Relaxed structures from a DFT study of Ni on Mo's site at the top of the slip by 1/2[11-1] on (112) in Mo (Im-3m)

They can include metastable forms and reference structures, such as a clean host or a free molecule. Learned potentials proposed many of the starting structures, and made any amorphous part.

A guest at one site (Mo101Ni), relaxed in r2SCAN with the slip held:
102
Lattice="0 -8.9119 0 8.1861 4.4559 0 0.6458 -2.228 22.0509" pbc="T T T"
Mo 0.911 -6.684 0.553
Mo 3.637 -6.683 0.55
Mo 0.91 -2.229 0.551
Mo 3.638 -2.229 0.551
Mo 6.365 -2.228 0.551
Mo 6.369 2.229 0.553
Mo 1.821 -4.455 1.842
Mo 4.55 -4.456 1.844
Mo 7.275 -4.456 1.842
Mo 1.819 -0.001 1.841
Mo 4.545 0.001 1.84
Mo 7.278 0 1.843
Mo 2.728 -6.682 3.134
Mo 2.73 -2.231 3.133
Mo 5.459 -2.227 3.135
Mo 8.184 -2.226 3.131
Mo 5.458 2.227 3.135
Mo 8.185 2.227 3.132
Mo 0.903 -8.913 4.422
Mo 0.911 -4.456 4.431
Mo 3.641 -4.456 4.424
Mo 6.371 -4.455 4.434
Mo 3.64 -0.001 4.408
Mo 6.364 0 4.422
Mo 1.82 -6.682 5.714
Mo 4.546 -6.683 5.711
Mo 1.819 -2.231 5.713
Mo 4.547 -2.228 5.713
Mo 7.278 -2.226 5.72
Mo 7.276 2.227 5.719
Mo 2.734 -4.456 7.002
Mo 5.455 -4.456 7.004
Mo 8.212 -4.455 7
Mo 2.723 0 6.964
Mo 5.44 0 6.988
Mo 8.181 0 6.983
Mo 0.917 -6.663 8.3
Mo 3.615 -6.721 8.294
Mo 0.923 -2.247 8.296
Mo 3.614 -2.192 8.292
Mo 6.38 -2.216 8.269
Mo 6.381 2.216 8.267
Ni 1.819 -8.91 9.341
Mo 7.339 -4.462 9.549
Mo 1.854 -4.457 9.574
Mo 4.607 -4.455 9.558
Mo 4.47 0.003 9.552
Mo 7.198 0.001 9.556
Mo 1.54 -6.808 10.947
Mo 1.529 -2.106 10.945
Mo 7.022 -2.275 11.022
Mo 7.024 2.276 11.025
Mo 4.295 -6.651 11.055
Mo 4.294 -2.26 11.052
Mo 2.462 -8.912 12.209
Mo 2.456 -4.457 12.3
Mo 5.183 -4.455 12.33
Mo 5.197 -0.001 12.288
Mo 7.96 0 12.275
Mo 7.905 -4.455 12.356
Mo 0.654 -6.69 13.569
Mo 3.367 -6.693 13.579
Mo 6.104 -6.695 13.606
Mo 0.653 -2.223 13.57
Mo 3.367 -2.218 13.579
Mo 6.103 -2.216 13.604
Mo 4.271 0 14.846
Mo 1.558 -8.912 14.861
Mo 1.559 -4.456 14.854
Mo 4.282 -4.456 14.866
Mo 7.013 -4.456 14.876
Mo 7.02 0 14.854
Mo 2.462 -6.682 16.147
Mo 2.464 -2.23 16.146
Mo 5.192 -6.686 16.151
Mo 5.193 -2.226 16.151
Mo 7.925 -2.226 16.156
Mo 7.926 2.226 16.158
Mo 0.648 -8.912 17.442
Mo 3.376 -8.913 17.443
Mo 0.645 -4.456 17.439
Mo 3.374 -4.455 17.442
Mo 6.101 -4.455 17.448
Mo 6.103 -0.001 17.44
Mo 1.555 -6.684 18.733
Mo 4.284 -6.685 18.734
Mo 7.014 -6.684 18.734
Mo 1.555 -2.227 18.735
Mo 4.284 -2.227 18.734
Mo 7.012 -2.228 18.734
Mo 2.465 -8.911 20.023
Mo 2.463 -4.456 20.023
Mo 5.192 -4.457 20.022
Mo 7.924 -4.457 20.027
Mo 5.195 0.001 20.024
Mo 7.922 0 20.023
Mo 0.645 -6.684 21.312
Mo 3.375 -6.684 21.312
Mo 6.102 -6.685 21.313
Mo 0.647 -2.228 21.314
Mo 3.374 -2.228 21.312
Mo 6.104 -2.228 21.315

A guest at one site (Mo101Ni), relaxed in r2SCAN with the slip held:
102
Lattice="0 -8.9119 0 8.1861 4.4559 0 0.6458 -2.228 22.0509" pbc="T T T"
Mo 3.638 -6.684 0.55
Mo 6.365 -2.228 0.55
Mo 0.911 -6.685 0.553
Mo 0.909 -2.228 0.551
Mo 3.639 -2.227 0.553
Mo 6.369 2.229 0.553
Mo 1.82 -4.456 1.841
Mo 4.547 -4.457 1.84
Mo 7.277 -4.456 1.84
Mo 1.819 -0.001 1.843
Mo 4.548 0.001 1.841
Mo 7.276 0.001 1.839
Mo 2.727 -6.684 3.129
Mo 2.728 -2.228 3.13
Mo 5.466 -2.228 3.141
Mo 8.181 -2.228 3.124
Mo 5.453 2.228 3.13
Mo 8.188 2.227 3.135
Mo 0.908 -8.912 4.422
Mo 0.908 -4.456 4.422
Mo 3.64 -4.452 4.416
Mo 6.369 -4.453 4.422
Mo 3.64 -0.005 4.416
Mo 6.367 -0.002 4.422
Mo 1.823 -6.685 5.683
Mo 4.546 -6.684 5.707
Mo 1.814 -2.228 5.711
Mo 4.533 -2.228 5.714
Mo 7.309 -2.228 5.742
Mo 7.261 2.228 5.7
Mo 2.717 -4.49 6.981
Mo 5.465 -4.452 6.972
Mo 8.191 -4.459 6.994
Mo 2.716 0.036 6.981
Mo 5.466 -0.003 6.973
Mo 8.191 0.002 6.991
Ni 0.927 -6.683 8.193
Mo 3.629 -6.684 8.263
Mo 0.911 -2.228 8.264
Mo 3.629 -2.227 8.265
Mo 6.363 -2.228 8.254
Mo 6.371 2.227 8.274
Mo 1.85 -8.901 9.539
Mo 1.844 -4.463 9.534
Mo 4.51 -4.442 9.539
Mo 7.288 -4.388 9.497
Mo 7.287 -0.069 9.501
Mo 4.509 -0.017 9.538
Mo 1.552 -6.679 10.932
Mo 4.281 -6.687 11.027
Mo 1.545 -2.229 11.046
Mo 4.294 -2.228 11.043
Mo 7.047 2.229 10.998
Mo 6.985 -2.23 11.058
Mo 2.459 -8.905 12.288
Mo 2.46 -4.466 12.287
Mo 5.195 -4.465 12.32
Mo 7.926 -4.451 12.304
Mo 5.198 0.01 12.321
Mo 7.924 -0.002 12.306
Mo 0.649 -6.684 13.583
Mo 3.364 -6.685 13.579
Mo 6.108 -6.683 13.588
Mo 0.649 -2.229 13.595
Mo 3.374 -2.228 13.602
Mo 6.102 -2.227 13.607
Mo 1.554 -8.909 14.865
Mo 1.553 -4.458 14.865
Mo 4.283 -4.457 14.867
Mo 7.016 -4.457 14.871
Mo 4.283 0.003 14.866
Mo 7.015 -0.001 14.874
Mo 2.465 -6.683 16.154
Mo 5.193 -6.684 16.153
Mo 2.466 -2.227 16.156
Mo 5.193 -2.23 16.159
Mo 7.924 -2.227 16.156
Mo 7.921 2.228 16.156
Mo 0.646 -8.912 17.446
Mo 3.375 -8.912 17.448
Mo 0.647 -4.456 17.447
Mo 3.374 -4.457 17.448
Mo 6.103 -4.456 17.448
Mo 6.102 0.001 17.447
Mo 1.555 -6.684 18.737
Mo 4.284 -6.683 18.737
Mo 7.013 -6.685 18.737
Mo 1.555 -2.228 18.735
Mo 4.284 -2.228 18.737
Mo 7.013 -2.227 18.738
Mo 2.464 -8.911 20.025
Mo 2.464 -4.456 20.026
Mo 5.193 -4.457 20.026
Mo 7.924 -4.456 20.027
Mo 5.194 0 20.029
Mo 7.922 0 20.026
Mo 0.646 -6.684 21.316
Mo 3.374 -6.684 21.312
Mo 6.105 -6.683 21.314
Mo 0.646 -2.227 21.314
Mo 3.374 -2.229 21.312
Mo 6.102 -2.228 21.313

A guest at one site (Mo101Ni), relaxed in r2SCAN with the slip held:
102
Lattice="0 -8.9119 0 8.1861 4.4559 0 0.6458 -2.228 22.0509" pbc="T T T"
Mo 0.909 -6.684 0.552
Mo 3.639 -6.684 0.555
Mo 0.909 -2.228 0.552
Mo 3.638 -2.229 0.554
Mo 6.367 -2.227 0.553
Mo 6.368 2.228 0.552
Mo 1.818 -4.456 1.843
Mo 4.547 -4.457 1.839
Mo 1.817 0.001 1.839
Mo 4.548 0.001 1.835
Mo 7.272 0 1.843
Mo 7.284 -4.456 1.854
Mo 2.728 -6.685 3.131
Mo 2.73 -2.227 3.131
Mo 5.458 -2.23 3.126
Mo 8.185 -2.231 3.13
Mo 5.457 2.23 3.127
Mo 8.186 2.231 3.13
Mo 0.901 -4.455 4.408
Mo 3.639 -4.455 4.414
Mo 6.346 -4.456 4.428
Mo 3.64 0 4.402
Mo 6.367 -0.001 4.419
Mo 0.936 -8.913 4.457
Mo 1.825 -6.672 5.698
Mo 4.533 -6.723 5.717
Mo 1.829 -2.238 5.699
Mo 4.532 -2.191 5.716
Mo 7.285 -2.233 5.699
Mo 7.284 2.232 5.698
Mo 2.738 -4.456 6.968
Mo 5.447 -4.456 6.977
Mo 8.174 -4.456 6.959
Ni 2.715 0.001 6.952
Mo 5.467 -0.001 6.967
Mo 8.203 0 6.978
Mo 0.93 -6.719 8.221
Mo 0.927 -2.193 8.22
Mo 3.629 -6.688 8.254
Mo 3.631 -2.223 8.256
Mo 6.355 -2.225 8.257
Mo 6.358 2.223 8.257
Mo 1.797 -8.913 9.513
Mo 1.861 -4.454 9.53
Mo 4.559 -4.459 9.547
Mo 7.294 -4.453 9.531
Mo 4.474 -0.001 9.464
Mo 7.303 0 9.523
Mo 1.547 -6.707 11.016
Mo 4.298 -6.696 11.018
Mo 1.551 -2.206 11.017
Mo 4.295 -2.218 11.018
Mo 7.009 -2.232 11.034
Mo 7.004 2.236 11.034
Mo 2.463 -8.913 12.308
Mo 2.469 -4.457 12.296
Mo 5.192 -4.455 12.324
Mo 7.922 -4.456 12.32
Mo 5.189 0.002 12.296
Mo 7.927 -0.001 12.303
Mo 0.646 -6.683 13.599
Mo 3.373 -6.685 13.593
Mo 6.103 -6.687 13.602
Mo 0.646 -2.23 13.598
Mo 3.375 -2.226 13.593
Mo 6.103 -2.226 13.6
Mo 1.556 -8.911 14.872
Mo 1.557 -4.455 14.868
Mo 4.285 -4.456 14.872
Mo 7.012 -4.457 14.875
Mo 4.283 -0.001 14.873
Mo 7.011 0 14.867
Mo 2.465 -6.683 16.159
Mo 5.192 -6.684 16.159
Mo 2.465 -2.229 16.16
Mo 5.193 -2.227 16.159
Mo 7.923 -2.228 16.161
Mo 7.924 2.227 16.162
Mo 0.646 -4.456 17.447
Mo 3.374 -4.456 17.449
Mo 0.646 -8.912 17.451
Mo 3.374 -8.911 17.451
Mo 6.103 -4.456 17.45
Mo 6.105 0 17.45
Mo 1.555 -6.684 18.739
Mo 4.284 -6.684 18.74
Mo 7.013 -6.685 18.74
Mo 1.556 -2.227 18.74
Mo 4.284 -2.228 18.739
Mo 7.012 -2.227 18.74
Mo 2.465 -8.913 20.03
Mo 2.465 -4.455 20.027
Mo 5.194 -4.458 20.027
Mo 7.922 -4.456 20.028
Mo 5.193 0.001 20.028
Mo 7.923 0.001 20.029
Mo 0.647 -6.683 21.317
Mo 3.374 -6.684 21.316
Mo 6.103 -6.683 21.318
Mo 0.644 -2.228 21.316
Mo 3.375 -2.228 21.318
Mo 6.103 -2.228 21.316

A guest at one site (Mo101Ni), relaxed in r2SCAN with the slip held:
102
Lattice="0 -8.9119 0 8.1861 4.4559 0 0.6458 -2.228 22.0509" pbc="T T T"
Ni 0.912 -6.683 0.534
Mo 3.648 -6.684 0.545
Mo 0.908 -2.228 0.544
Mo 3.632 -2.228 0.544
Mo 6.357 -2.228 0.546
Mo 6.373 2.228 0.546
Mo 4.535 -4.458 1.83
Mo 1.813 -4.447 1.83
Mo 7.295 -4.416 1.807
Mo 1.813 -0.009 1.831
Mo 4.534 0.002 1.829
Mo 7.296 -0.039 1.808
Mo 2.697 -6.683 3.068
Mo 2.735 -2.228 3.12
Mo 5.457 -2.228 3.109
Mo 8.188 -2.228 3.121
Mo 5.48 2.228 3.1
Mo 8.187 2.227 3.113
Mo 0.909 -8.912 4.398
Mo 0.909 -4.456 4.397
Mo 3.639 -4.459 4.397
Mo 6.367 -4.457 4.398
Mo 3.64 0.003 4.397
Mo 6.367 0.001 4.397
Mo 1.822 -6.684 5.686
Mo 4.54 -6.684 5.67
Mo 1.82 -2.228 5.683
Mo 4.552 -2.228 5.683
Mo 7.275 -2.228 5.69
Mo 7.277 2.228 5.687
Mo 2.729 -4.457 6.957
Mo 5.457 -4.455 6.957
Mo 8.186 -4.455 6.957
Mo 2.73 0 6.959
Mo 5.456 0 6.958
Mo 8.187 -0.001 6.955
Mo 0.911 -6.685 8.246
Mo 3.642 -6.683 8.246
Mo 0.909 -2.228 8.249
Mo 3.635 -2.228 8.247
Mo 6.367 -2.228 8.249
Mo 6.366 2.227 8.243
Mo 1.817 -8.91 9.528
Mo 1.82 -4.457 9.531
Mo 4.545 -4.456 9.529
Mo 7.277 -4.457 9.532
Mo 4.553 -0.003 9.534
Mo 7.275 0.003 9.529
Mo 1.552 -6.684 11.038
Mo 4.28 -6.68 11.036
Mo 1.559 -2.227 11.036
Mo 4.286 -2.231 11.035
Mo 7.01 -2.225 11.036
Mo 7.016 2.224 11.037
Mo 2.467 -8.913 12.317
Mo 2.463 -4.454 12.321
Mo 5.196 -4.456 12.318
Mo 7.923 -4.457 12.318
Mo 5.19 -0.001 12.322
Mo 7.924 0.001 12.319
Mo 0.645 -6.685 13.61
Mo 3.375 -6.682 13.607
Mo 6.103 -6.683 13.608
Mo 0.645 -2.227 13.611
Mo 3.376 -2.23 13.608
Mo 6.103 -2.228 13.608
Mo 1.557 -8.912 14.882
Mo 1.555 -4.456 14.882
Mo 4.286 -4.456 14.885
Mo 7.01 -4.456 14.884
Mo 4.283 0 14.881
Mo 7.012 0 14.882
Mo 2.465 -6.683 16.173
Mo 5.193 -6.685 16.17
Mo 2.465 -2.228 16.172
Mo 5.193 -2.228 16.171
Mo 7.922 -2.229 16.17
Mo 7.923 2.229 16.169
Mo 0.642 -8.911 17.458
Mo 3.375 -8.912 17.454
Mo 0.645 -4.455 17.463
Mo 3.374 -4.456 17.458
Mo 6.112 -4.457 17.474
Mo 6.1 0 17.461
Mo 1.556 -6.685 18.749
Mo 4.285 -6.682 18.747
Mo 7.011 -6.679 18.749
Mo 1.556 -2.228 18.749
Mo 4.285 -2.23 18.747
Mo 7.011 -2.232 18.749
Mo 2.464 -8.912 20.019
Mo 2.466 -4.455 20.031
Mo 5.172 -4.455 20.047
Mo 5.193 0 20.035
Mo 7.915 0 20.025
Mo 7.953 -4.456 20.078
Mo 0.653 -6.673 21.312
Mo 3.356 -6.724 21.335
Mo 6.115 -6.683 21.314
Mo 0.654 -2.237 21.312
Mo 3.354 -2.188 21.336
Mo 6.115 -2.229 21.314

A guest at one site (Mo101Ni), relaxed in r2SCAN with the slip held:
102
Lattice="0 -8.9119 0 8.1861 4.4559 0 0.6458 -2.228 22.0509" pbc="T T T"
Mo 0.903 -6.694 0.544
Mo 3.626 -6.683 0.542
Mo 0.902 -2.218 0.543
Mo 3.626 -2.229 0.543
Mo 6.386 -2.187 0.519
Mo 6.387 2.188 0.52
Mo 1.789 -4.455 1.78
Mo 4.571 -4.456 1.811
Mo 7.276 -4.457 1.826
Mo 1.826 0.001 1.832
Mo 4.548 0 1.822
Mo 7.277 -0.001 1.834
Mo 2.731 -6.68 3.11
Mo 2.73 -2.232 3.109
Mo 5.457 -2.23 3.111
Mo 8.185 -2.228 3.109
Mo 5.456 2.23 3.11
Mo 8.185 2.228 3.109
Mo 0.911 -8.913 4.396
Mo 0.912 -4.456 4.4
Mo 3.63 -4.455 4.384
Mo 6.367 -4.456 4.4
Mo 3.642 0 4.397
Mo 6.367 0.001 4.404
Mo 1.819 -6.683 5.686
Mo 4.548 -6.685 5.687
Mo 1.819 -2.228 5.687
Mo 4.548 -2.227 5.687
Mo 7.277 -2.229 5.685
Mo 7.276 2.229 5.685
Mo 2.731 -4.457 6.957
Mo 5.456 -4.455 6.956
Mo 8.186 -4.456 6.96
Mo 2.729 0 6.959
Mo 5.458 0 6.96
Mo 8.184 0 6.959
Mo 0.909 -6.684 8.248
Mo 3.639 -6.683 8.249
Mo 0.911 -2.229 8.248
Mo 3.636 -2.229 8.25
Mo 6.367 -2.23 8.253
Mo 6.366 2.231 8.252
Mo 1.822 -8.91 9.531
Mo 1.817 -4.457 9.532
Mo 4.542 -4.455 9.533
Mo 7.277 -4.459 9.533
Mo 4.549 0 9.53
Mo 7.278 0.001 9.532
Mo 1.553 -6.685 11.038
Mo 4.283 -6.684 11.04
Mo 1.554 -2.225 11.038
Mo 4.289 -2.229 11.038
Mo 7.014 -2.227 11.039
Mo 7.01 2.226 11.039
Mo 2.466 -8.915 12.318
Mo 2.465 -4.454 12.317
Mo 5.196 -4.455 12.321
Mo 7.92 -4.455 12.323
Mo 5.192 -0.001 12.321
Mo 7.922 0 12.323
Mo 0.648 -6.684 13.612
Mo 3.373 -6.684 13.61
Mo 6.103 -6.684 13.611
Mo 0.646 -2.228 13.611
Mo 3.376 -2.229 13.614
Mo 6.101 -2.227 13.613
Mo 1.555 -8.912 14.886
Mo 1.555 -4.455 14.885
Mo 4.284 -4.457 14.884
Mo 7.013 -4.456 14.884
Mo 4.284 0.001 14.884
Mo 7.012 -0.001 14.884
Mo 2.465 -6.685 16.166
Mo 5.19 -6.684 16.173
Mo 2.464 -2.228 16.17
Mo 5.202 -2.229 16.187
Mo 7.92 -2.227 16.17
Mo 7.92 2.229 16.174
Mo 0.646 -8.912 17.461
Mo 3.375 -8.914 17.46
Mo 0.647 -4.456 17.461
Mo 3.375 -4.454 17.459
Mo 6.102 -4.452 17.461
Mo 6.101 -0.004 17.461
Mo 1.554 -6.683 18.736
Mo 4.284 -6.684 18.748
Mo 7.006 -6.684 18.738
Mo 1.556 -2.227 18.744
Mo 4.261 -2.228 18.759
Mo 7.043 -2.228 18.79
Mo 5.206 -4.455 20.027
Mo 7.93 -4.465 20.027
Mo 5.206 -0.001 20.028
Mo 7.929 0.011 20.027
Mo 2.445 -8.872 20.051
Mo 2.446 -4.497 20.051
Ni 0.646 -6.684 21.311
Mo 3.384 -6.684 21.31
Mo 6.108 -6.684 21.313
Mo 0.646 -2.228 21.311
Mo 3.369 -2.228 21.308
Mo 6.093 -2.228 21.311
